Relaxed structures from a DFT study of the aqueous cleavage of the Si-N bond of Si(NH2)(OH)2-NHSiH3 (a cluster model of silicon nitride) by water; 3 further explicit waters

They can include metastable forms and fragments. Learned potentials proposed many of the starting structures.

The reactants' complex (16 H, 2 N, 6 O and 2 Si atoms, singlet), relaxed in B3LYP-D4 in a continuum of water:
26
pbc="F F F"
N -0.023 -1.719 0.005
Si 0.216 -0.099 -0.895
O -0.584 0.97 -0.061
O -0.298 -0.461 -2.405
N 1.909 0.115 -0.958
Si 2.959 1.068 0.041
O -2.996 -0.6 -2.577
O 0.982 -1.248 2.641
O -3.215 0.911 -0.318
O -0.127 1.238 2.516
H 0.455 -2.504 -0.452
H 0.349 -1.653 0.98
H -3.573 0.428 0.441
H -1.28 -0.536 -2.546
H 2.396 -0.469 -1.641
H 3.367 0.37 1.292
H 4.189 1.373 -0.731
H 2.281 2.327 0.429
H -3.36 -0.108 -3.329
H -1.014 -1.981 0.078
H 1.946 -1.161 2.592
H 0.645 -0.316 2.686
H -3.205 -0.049 -1.779
H -2.221 0.949 -0.164
H -0.299 1.189 1.525
H 0.501 1.968 2.63

The products' complex (16 H, 2 N, 6 O and 2 Si atoms, singlet), relaxed in B3LYP-D4 in a continuum of water:
26
pbc="F F F"
N 2.55 -0.748 -0.252
Si 0.86 -1.034 0.771
O 1.385 0.287 1.681
O 1.498 -2.561 1.067
N -2.65 -0.366 -0.844
Si -3.074 0.913 0.267
O -0.554 -1.214 1.751
O 1.738 2.66 0.156
O 0.089 -0.778 -0.691
O 0.614 1.475 -2.147
H 2.65 -1.427 -1.011
H 2.595 0.182 -0.677
H 0.771 0.515 2.394
H 0.951 -3.09 1.666
H -0.907 -0.709 -0.667
H -4.269 1.692 -0.156
H -3.349 0.292 1.582
H -1.931 1.852 0.37
H 1.256 1.258 -2.839
H 3.378 -0.843 0.343
H 0.437 0.619 -1.684
H -3.173 -1.236 -0.729
H 1.378 2.328 -0.696
H -1.215 -1.839 1.424
H -2.671 -0.119 -1.837
H 1.643 1.891 0.756

An intermediate (16 H, 2 N, 6 O and 2 Si atoms, singlet), relaxed in B3LYP-D4 in a continuum of water:
26
pbc="F F F"
N 0.608 -2.604 1.745
Si 0.424 -0.864 0.744
O -0.082 -0.266 2.236
O -0.684 -1.713 -0.191
N 2.122 -0.93 0.379
Si 3.005 0.297 -0.452
O 0.219 0.678 -0.067
O -1.42 0.019 -2.273
O -1.622 2.483 0.685
O -3.222 1.906 -1.464
H 0.933 -3.368 1.146
H 1.257 -2.543 2.535
H -0.346 0.664 2.217
H -1.05 -1.21 -0.947
H 2.678 -1.724 0.691
H 4.415 -0.18 -0.534
H 2.545 0.54 -1.844
H 3.03 1.61 0.246
H -0.89 1.854 0.441
H -0.294 -2.897 2.128
H -1.405 -0.104 -3.233
H -2.138 0.674 -2.082
H -0.1 0.603 -0.986
H -1.219 3.364 0.669
H -4.051 1.533 -1.128
H -2.713 2.176 -0.658

An intermediate (16 H, 2 N, 6 O and 2 Si atoms, singlet), relaxed in B3LYP-D4 in a continuum of water:
26
pbc="F F F"
N 2.947 -1.057 0.593
Si 1.174 -0.202 0.525
O 1.791 0.835 -0.599
O 1.264 0.189 2.147
N -0.58 0.68 0.55
Si -1.732 0.2 1.846
O 0.567 -1.664 0.067
O -1.886 -1.88 -1.012
O -1.781 0.498 -1.949
O 0.198 2.096 -2.367
H 3.697 -0.412 0.864
H 3.197 -1.42 -0.331
H 1.19 1.359 -1.194
H 2.025 -0.105 2.667
H -1.057 0.61 -0.398
H -1.509 -1.214 2.199
H -1.516 1.088 3.006
H -3.102 0.384 1.316
H -0.638 1.513 -2.256
H 2.989 -1.853 1.238
H -1.862 -2.538 -1.722
H -1.914 -0.962 -1.476
H -0.392 1.685 0.654
H -2.645 0.934 -1.962
H -0.074 2.989 -2.107
H -0.352 -1.753 -0.303

An intermediate (16 H, 2 N, 6 O and 2 Si atoms, singlet), relaxed in B3LYP-D4 in a continuum of water:
26
pbc="F F F"
N 2.398 -0.881 -1.219
Si 0.703 0.027 -0.844
O -0.043 -0.941 -1.975
O 1.437 1.409 -1.435
N -1.09 1.111 -0.587
Si -1.158 1.893 1.021
O 0.675 -0.354 0.706
O 2.511 0.489 2.37
O -1.187 -2.039 1.414
O -2.53 -1.56 -0.897
H 3.172 -0.476 -0.683
H 2.344 -1.869 -0.957
H -0.969 -1.194 -1.768
H 0.921 2.22 -1.523
H -1.259 1.775 -1.351
H -2.176 2.973 0.953
H 0.151 2.504 1.324
H -1.577 0.907 2.032
H -2.157 -1.848 -0.022
H 2.671 -0.848 -2.206
H 2.357 1.441 2.462
H 1.806 0.179 1.719
H -1.852 0.424 -0.67
H -1.642 -1.661 2.181
H -3.051 -2.306 -1.229
H -0.455 -1.374 1.185
